Relaxed structures: P-3m1 Ti2O(0001) on P63/mmc C(0001)

9 cells of Ti2O(0001) on 13 of C(0001), with [1-210] along [7-5-20]; the film is strained by +0.1% and +0.1% in the plane and +0.0% along its normal. The learned potential PET-MAD placed the film on the substrate, for up to three pairs of terminations. DFT then relaxed up to 6 Å on each side of the interface, with the rest of the substrate held and the rest of the film rigid, and the same atoms of each slab alone.

The interface (104 C, 27 O and 54 Ti atoms), relaxed in r2SCAN+rVV10:
185
Lattice="-2.456 8.5078 0 -6.14 -6.3809 0 0 0 38.4" pbc="T T F"
C -6.159 -4.967 6.617
C -4.931 -4.259 6.617
C -4.931 -2.84 6.617
C -6.159 -2.132 6.617
C -3.703 -2.132 6.617
C -6.159 -0.713 6.617
C -3.703 -0.713 6.617
C -1.247 -0.713 6.617
C -7.387 -0.005 6.617
C -4.931 -0.005 6.617
C -2.475 -0.005 6.617
C -0.019 -0.005 6.617
C -7.387 1.413 6.617
C -4.931 1.413 6.617
C -2.475 1.413 6.617
C -6.159 2.122 6.617
C -3.703 2.122 6.617
C -1.247 2.122 6.617
C -6.159 3.54 6.617
C -3.703 3.54 6.617
C -1.247 3.54 6.617
C -4.931 4.249 6.617
C -2.475 4.249 6.617
C -4.931 5.667 6.617
C -2.475 5.667 6.617
C -3.703 6.376 6.617
C -4.918 -4.256 10.12
C -6.146 -3.547 10.12
C -3.69 -3.547 10.12
C -6.146 -2.129 10.12
C -3.69 -2.129 10.12
C -7.374 -1.42 10.12
C -4.918 -1.42 10.12
C -2.462 -1.42 10.12
C -7.374 -0.002 10.12
C -4.918 -0.002 10.12
C -2.462 -0.002 10.12
C -0.006 -0.002 10.12
C -6.146 0.707 10.12
C -3.69 0.707 10.12
C -1.234 0.707 10.12
C -6.146 2.125 10.12
C -3.69 2.125 10.12
C -1.234 2.125 10.12
C -7.374 2.834 10.12
C -4.918 2.834 10.12
C -2.462 2.834 10.12
C -4.918 4.252 10.12
C -2.462 4.252 10.12
C -3.69 4.961 10.12
C -3.69 6.379 10.12
C -2.462 7.088 10.12
C -4.87 -4.372 13.447
C -3.639 -2.244 13.449
C -3.639 2.011 13.447
C -6.097 3.431 13.444
C -3.641 3.432 13.443
C -4.869 4.137 13.441
C -2.413 4.138 13.45
C -4.868 5.558 13.443
C -3.64 6.265 13.447
C -6.098 -5.078 13.452
C -4.866 -2.95 13.453
C -6.094 -2.246 13.461
C -6.096 -0.825 13.47
C -3.64 -0.822 13.456
C -1.184 -0.822 13.451
C -7.324 -0.117 13.464
C -4.869 -0.117 13.462
C -2.412 -0.117 13.452
C -7.323 1.304 13.458
C -4.867 1.304 13.454
C -2.411 1.304 13.452
C -8.55 2.009 13.453
C -6.094 2.01 13.451
C -1.184 2.012 13.453
C -1.185 3.433 13.456
C -2.413 5.559 13.453
C -4.932 -4.213 16.677
C -6.138 -3.517 16.707
C -3.685 -2.082 16.733
C -2.478 -1.384 16.679
C -1.244 0.742 16.683
C -3.705 0.757 16.73
C -6.18 2.163 16.729
C -3.709 2.151 16.707
C -7.385 2.864 16.679
C -2.474 2.868 16.699
C -4.929 4.289 16.708
C -2.469 4.262 16.741
C -3.694 6.408 16.674
C -2.489 7.103 16.704
C -3.696 -3.513 16.814
C -2.463 0.037 16.791
C -0.025 0.029 16.804
C -1.243 2.153 16.81
C -4.937 2.875 16.842
C -3.702 4.989 16.815
C -6.147 -2.115 16.934
C -7.395 -1.405 16.928
C -4.91 -1.384 16.933
C -7.41 0.029 16.937
C -4.918 0.05 16.948
C -6.171 0.761 16.944
Ti -3.34 -1.25 18.844
Ti -5.294 -3.479 18.868
Ti -6.174 -0.662 18.929
Ti -1.225 0.746 18.9
Ti -4.208 1.532 18.88
Ti -7.062 2.15 18.863
Ti -1.99 3.547 18.877
Ti -4.955 4.309 18.905
Ti -2.882 6.393 18.881
Ti -4.941 -1.857 21.111
Ti -2.905 0.315 21.101
Ti -5.762 1.009 21.115
Ti -0.835 2.415 21.118
Ti -3.701 3.141 21.109
Ti -6.586 3.81 21.111
Ti -1.689 5.254 21.119
Ti -4.559 5.986 21.09
Ti -2.496 8.08 21.128
O -5.762 -5.148 22.415
O -3.715 -3.02 22.402
O -6.582 -2.302 22.409
O -1.685 -0.889 22.405
O -4.54 -0.182 22.404
O -7.397 0.519 22.412
O -2.486 1.954 22.409
O -5.347 2.655 22.406
O -3.314 4.79 22.406
Ti -5.353 -3.49 23.698
Ti -3.309 -1.362 23.698
Ti -6.171 -0.655 23.702
Ti -1.261 0.764 23.699
Ti -4.124 1.474 23.697
Ti -6.99 2.182 23.701
Ti -2.079 3.602 23.7
Ti -4.945 4.31 23.694
Ti -2.901 6.437 23.698
Ti -4.945 -1.829 25.927
Ti -2.898 0.298 25.927
Ti -5.763 1.007 25.927
Ti -0.851 2.425 25.927
Ti -3.717 3.134 25.927
Ti -6.582 3.843 25.927
Ti -1.67 5.261 25.927
Ti -4.535 5.97 25.927
Ti -2.489 8.097 25.927
O -5.763 -5.137 27.224
O -3.717 -3.01 27.224
O -6.582 -2.301 27.224
O -1.67 -0.883 27.224
O -4.535 -0.174 27.224
O -7.401 0.535 27.224
O -2.489 1.953 27.224
O -5.354 2.662 27.224
O -3.307 4.788 27.224
Ti -5.351 -3.48 28.484
Ti -3.304 -1.353 28.484
Ti -6.17 -0.644 28.484
Ti -1.258 0.774 28.484
Ti -4.123 1.483 28.484
Ti -6.988 2.192 28.484
Ti -2.076 3.609 28.484
Ti -4.941 4.318 28.484
Ti -2.895 6.445 28.484
Ti -4.947 -1.828 30.833
Ti -2.9 0.299 30.833
Ti -5.766 1.008 30.833
Ti -0.854 2.426 30.833
Ti -3.719 3.135 30.833
Ti -6.584 3.844 30.833
Ti -1.672 5.262 30.833
Ti -4.537 5.971 30.833
Ti -2.491 8.098 30.833
O -5.765 -5.137 31.717
O -3.718 -3.01 31.717
O -6.584 -2.301 31.717
O -1.672 -0.883 31.717
O -4.537 -0.174 31.717
O -7.402 0.535 31.717
O -2.49 1.953 31.717
O -5.356 2.662 31.717
O -3.309 4.789 31.717

The strained slab of P-3m1 Ti2O(0001) alone (27 O and 54 Ti atoms), relaxed in r2SCAN+rVV10:
81
Lattice="-2.456 8.5078 0 -6.14 -6.3809 0 0 0 25.92" pbc="T T F"
Ti -5.357 -3.495 6.555
Ti -3.31 -1.369 6.555
Ti -6.175 -0.659 6.555
Ti -1.262 0.759 6.555
Ti -4.128 1.467 6.555
Ti -6.993 2.176 6.555
Ti -2.082 3.595 6.555
Ti -4.948 4.303 6.555
Ti -2.9 6.43 6.555
Ti -4.951 -1.857 8.748
Ti -2.905 0.27 8.748
Ti -5.77 0.979 8.748
Ti -0.858 2.397 8.748
Ti -3.724 3.106 8.748
Ti -6.589 3.815 8.748
Ti -1.676 5.233 8.748
Ti -4.542 5.942 8.747
Ti -2.495 8.069 8.748
O -5.77 -5.165 10.053
O -3.723 -3.038 10.053
O -6.588 -2.329 10.053
O -1.676 -0.911 10.053
O -4.542 -0.202 10.053
O -7.407 0.507 10.053
O -2.495 1.925 10.053
O -5.361 2.634 10.053
O -3.314 4.761 10.053
Ti -5.361 -3.513 11.352
Ti -3.314 -1.386 11.352
Ti -6.179 -0.677 11.352
Ti -1.268 0.741 11.352
Ti -4.133 1.45 11.352
Ti -6.998 2.159 11.352
Ti -2.086 3.577 11.352
Ti -4.952 4.286 11.352
Ti -2.905 6.413 11.352
Ti -4.95 -1.852 13.575
Ti -2.904 0.275 13.575
Ti -5.769 0.984 13.575
Ti -0.857 2.402 13.575
Ti -3.722 3.111 13.575
Ti -6.588 3.82 13.575
Ti -1.676 5.238 13.575
Ti -4.541 5.947 13.575
Ti -2.494 8.074 13.575
O -5.769 -5.16 14.872
O -3.722 -3.034 14.872
O -6.588 -2.325 14.872
O -1.676 -0.907 14.872
O -4.541 -0.198 14.872
O -7.406 0.511 14.872
O -2.494 1.929 14.872
O -5.36 2.638 14.872
O -3.313 4.765 14.872
Ti -5.357 -3.504 16.133
Ti -3.31 -1.377 16.133
Ti -6.175 -0.668 16.133
Ti -1.263 0.75 16.133
Ti -4.128 1.459 16.133
Ti -6.994 2.168 16.133
Ti -2.082 3.586 16.133
Ti -4.947 4.295 16.133
Ti -2.901 6.422 16.133
Ti -4.953 -1.851 18.481
Ti -2.906 0.276 18.481
Ti -5.771 0.985 18.481
Ti -0.859 2.402 18.481
Ti -3.725 3.111 18.481
Ti -6.59 3.82 18.481
Ti -1.678 5.238 18.481
Ti -4.543 5.947 18.481
Ti -2.497 8.074 18.481
O -5.771 -5.16 19.365
O -3.724 -3.033 19.365
O -6.589 -2.324 19.365
O -1.677 -0.906 19.365
O -4.543 -0.197 19.365
O -7.408 0.512 19.365
O -2.496 1.93 19.365
O -5.361 2.639 19.365
O -3.315 4.765 19.365

The interface (104 C, 27 O and 54 Ti atoms), relaxed in r2SCAN+rVV10:
185
Lattice="-2.456 8.5078 0 -6.14 -6.3809 0 0 0 40.32" pbc="T T F"
C -6.159 -4.967 7.026
C -4.931 -4.259 7.026
C -4.931 -2.84 7.026
C -6.159 -2.132 7.026
C -3.703 -2.132 7.026
C -6.159 -0.713 7.026
C -3.703 -0.713 7.026
C -1.247 -0.713 7.026
C -7.387 -0.005 7.026
C -4.931 -0.005 7.026
C -2.475 -0.005 7.026
C -0.019 -0.005 7.026
C -7.387 1.413 7.026
C -4.931 1.413 7.026
C -2.475 1.413 7.026
C -6.159 2.122 7.026
C -3.703 2.122 7.026
C -1.247 2.122 7.026
C -6.159 3.54 7.026
C -3.703 3.54 7.026
C -1.247 3.54 7.026
C -4.931 4.249 7.026
C -2.475 4.249 7.026
C -4.931 5.667 7.026
C -2.475 5.667 7.026
C -3.703 6.376 7.026
C -4.918 -4.256 10.529
C -6.146 -3.547 10.529
C -3.69 -3.547 10.529
C -6.146 -2.129 10.529
C -3.69 -2.129 10.529
C -7.374 -1.42 10.529
C -4.918 -1.42 10.529
C -2.462 -1.42 10.529
C -7.374 -0.002 10.529
C -4.918 -0.002 10.529
C -2.462 -0.002 10.529
C -0.006 -0.002 10.529
C -6.146 0.707 10.529
C -3.69 0.707 10.529
C -1.234 0.707 10.529
C -6.146 2.125 10.529
C -3.69 2.125 10.529
C -1.234 2.125 10.529
C -7.374 2.834 10.529
C -4.918 2.834 10.529
C -2.462 2.834 10.529
C -4.918 4.252 10.529
C -2.462 4.252 10.529
C -3.69 4.961 10.529
C -3.69 6.379 10.529
C -2.462 7.088 10.529
C -6.077 -4.998 13.922
C -4.849 -4.293 13.922
C -4.85 -2.872 13.922
C -6.078 -2.166 13.923
C -3.621 -2.165 13.923
C -6.079 -0.745 13.922
C -3.622 -0.744 13.923
C -1.166 -0.744 13.923
C -7.306 -0.039 13.922
C -4.851 -0.039 13.921
C -2.394 -0.038 13.923
C -7.306 1.382 13.922
C -4.85 1.383 13.922
C -2.393 1.382 13.921
C -8.533 2.088 13.923
C -6.079 2.088 13.921
C -3.621 2.088 13.922
C -1.165 2.088 13.923
C -6.077 3.509 13.922
C -3.621 3.509 13.922
C -1.166 3.509 13.922
C -4.849 4.215 13.922
C -2.393 4.215 13.922
C -4.849 5.636 13.923
C -2.394 5.636 13.922
C -3.621 6.343 13.923
C -6.13 -6.368 17.303
C -4.9 -4.242 17.299
C -6.128 -3.536 17.297
C -3.673 -3.536 17.306
C -6.129 -2.115 17.296
C -3.674 -2.115 17.312
C -7.357 -1.409 17.297
C -4.901 -1.408 17.301
C -2.445 -1.408 17.316
C -7.356 0.012 17.3
C -4.9 0.014 17.298
C -2.445 0.014 17.309
C -6.128 0.719 17.292
C -3.672 0.72 17.301
C -1.216 0.72 17.303
C -6.13 2.14 17.291
C -3.674 2.14 17.296
C -1.217 2.141 17.296
C -7.358 2.845 17.295
C -4.902 2.845 17.291
C -2.446 2.845 17.296
C -4.901 4.265 17.303
C -2.445 4.266 17.299
C -3.674 4.972 17.309
C -3.673 6.394 17.317
C -2.444 7.099 17.308
O -4.866 -5.02 20.403
O -2.818 -2.894 20.401
O -5.685 -2.186 20.403
O -0.774 -0.765 20.401
O -3.639 -0.059 20.402
O -6.503 0.652 20.403
O -1.592 2.07 20.403
O -4.456 2.778 20.403
O -2.408 4.906 20.402
Ti -4.456 -3.368 21.261
Ti -2.411 -1.241 21.257
Ti -5.276 -0.533 21.261
Ti -0.364 0.886 21.261
Ti -3.229 1.594 21.262
Ti -6.094 2.304 21.262
Ti -1.182 3.722 21.263
Ti -4.047 4.431 21.259
Ti -2.001 6.559 21.259
Ti -6.097 -3.85 23.644
Ti -4.05 -1.723 23.643
Ti -6.916 -1.014 23.644
Ti -2.003 0.404 23.643
Ti -4.869 1.113 23.644
Ti -7.734 1.822 23.644
Ti -2.822 3.24 23.644
Ti -5.687 3.949 23.644
Ti -3.641 6.076 23.643
O -4.869 -5.032 24.907
O -2.822 -2.905 24.906
O -5.687 -2.196 24.907
O -0.776 -0.778 24.906
O -3.641 -0.069 24.907
O -6.506 0.64 24.907
O -1.594 2.058 24.907
O -4.459 2.767 24.907
O -2.413 4.894 24.907
Ti -4.459 -3.378 26.162
Ti -2.413 -1.251 26.162
Ti -5.278 -0.542 26.162
Ti -0.366 0.876 26.162
Ti -3.231 1.585 26.162
Ti -6.097 2.294 26.162
Ti -1.185 3.712 26.162
Ti -4.05 4.421 26.162
Ti -2.003 6.548 26.162
Ti -6.098 -3.854 28.383
Ti -4.052 -1.727 28.383
Ti -6.917 -1.018 28.383
Ti -2.005 0.4 28.383
Ti -4.871 1.109 28.383
Ti -7.736 1.818 28.383
Ti -2.824 3.236 28.383
Ti -5.689 3.945 28.383
Ti -3.643 6.072 28.383
O -4.873 -5.033 29.684
O -2.826 -2.906 29.684
O -5.691 -2.197 29.684
O -0.779 -0.779 29.684
O -3.645 -0.07 29.684
O -6.51 0.639 29.684
O -1.598 2.057 29.684
O -4.463 2.766 29.684
O -2.417 4.893 29.684
Ti -4.46 -3.376 30.956
Ti -2.413 -1.249 30.956
Ti -5.279 -0.54 30.956
Ti -0.367 0.878 30.956
Ti -3.232 1.586 30.956
Ti -6.097 2.295 30.956
Ti -1.185 3.713 30.956
Ti -4.051 4.422 30.956
Ti -2.004 6.549 30.956
Ti -6.099 -3.851 33.175
Ti -4.052 -1.724 33.175
Ti -6.917 -1.015 33.175
Ti -2.006 0.403 33.175
Ti -4.871 1.111 33.175
Ti -7.736 1.82 33.175
Ti -2.824 3.239 33.175
Ti -5.689 3.947 33.175
Ti -3.643 6.074 33.175

The strained slab of P-3m1 Ti2O(0001) alone (27 O and 54 Ti atoms), relaxed in r2SCAN+rVV10:
81
Lattice="-2.456 8.5078 0 -6.14 -6.3809 0 0 0 25.92" pbc="T T F"
O -4.868 -5.026 6.589
O -2.821 -2.899 6.589
O -5.686 -2.19 6.589
O -0.774 -0.772 6.589
O -3.64 -0.063 6.589
O -6.505 0.646 6.589
O -1.593 2.064 6.589
O -4.458 2.773 6.589
O -2.412 4.9 6.589
Ti -4.459 -3.374 7.443
Ti -2.412 -1.247 7.443
Ti -5.278 -0.538 7.443
Ti -0.366 0.88 7.443
Ti -3.231 1.589 7.443
Ti -6.096 2.298 7.443
Ti -1.184 3.716 7.443
Ti -4.05 4.425 7.443
Ti -2.003 6.552 7.443
Ti -6.098 -3.855 9.829
Ti -4.051 -1.728 9.829
Ti -6.917 -1.019 9.829
Ti -2.005 0.399 9.829
Ti -4.87 1.108 9.829
Ti -7.735 1.817 9.829
Ti -2.824 3.235 9.829
Ti -5.689 3.944 9.829
Ti -3.642 6.071 9.829
O -4.87 -5.037 11.091
O -2.824 -2.91 11.091
O -5.689 -2.201 11.091
O -0.777 -0.783 11.091
O -3.642 -0.074 11.091
O -6.508 0.635 11.091
O -1.596 2.053 11.091
O -4.461 2.762 11.091
O -2.414 4.889 11.091
Ti -4.461 -3.383 12.347
Ti -2.415 -1.256 12.347
Ti -5.28 -0.547 12.347
Ti -0.368 0.871 12.347
Ti -3.233 1.58 12.347
Ti -6.099 2.289 12.347
Ti -1.187 3.707 12.347
Ti -4.052 4.416 12.347
Ti -2.005 6.543 12.347
Ti -6.1 -3.859 14.568
Ti -4.054 -1.732 14.568
Ti -6.919 -1.023 14.568
Ti -2.007 0.395 14.568
Ti -4.873 1.104 14.568
Ti -7.738 1.813 14.568
Ti -2.826 3.231 14.568
Ti -5.691 3.94 14.568
Ti -3.644 6.067 14.568
O -4.875 -5.038 15.869
O -2.828 -2.911 15.869
O -5.693 -2.202 15.869
O -0.781 -0.784 15.869
O -3.647 -0.075 15.869
O -6.512 0.634 15.869
O -1.6 2.052 15.869
O -4.465 2.761 15.869
O -2.418 4.888 15.869
Ti -4.462 -3.381 17.14
Ti -2.415 -1.254 17.14
Ti -5.281 -0.545 17.14
Ti -0.369 0.873 17.14
Ti -3.234 1.581 17.14
Ti -6.099 2.29 17.14
Ti -1.187 3.708 17.14
Ti -4.053 4.417 17.14
Ti -2.006 6.544 17.14
Ti -6.101 -3.856 19.36
Ti -4.054 -1.729 19.36
Ti -6.919 -1.02 19.36
Ti -2.007 0.398 19.36
Ti -4.873 1.106 19.36
Ti -7.738 1.815 19.36
Ti -2.826 3.233 19.36
Ti -5.691 3.942 19.36
Ti -3.645 6.069 19.36
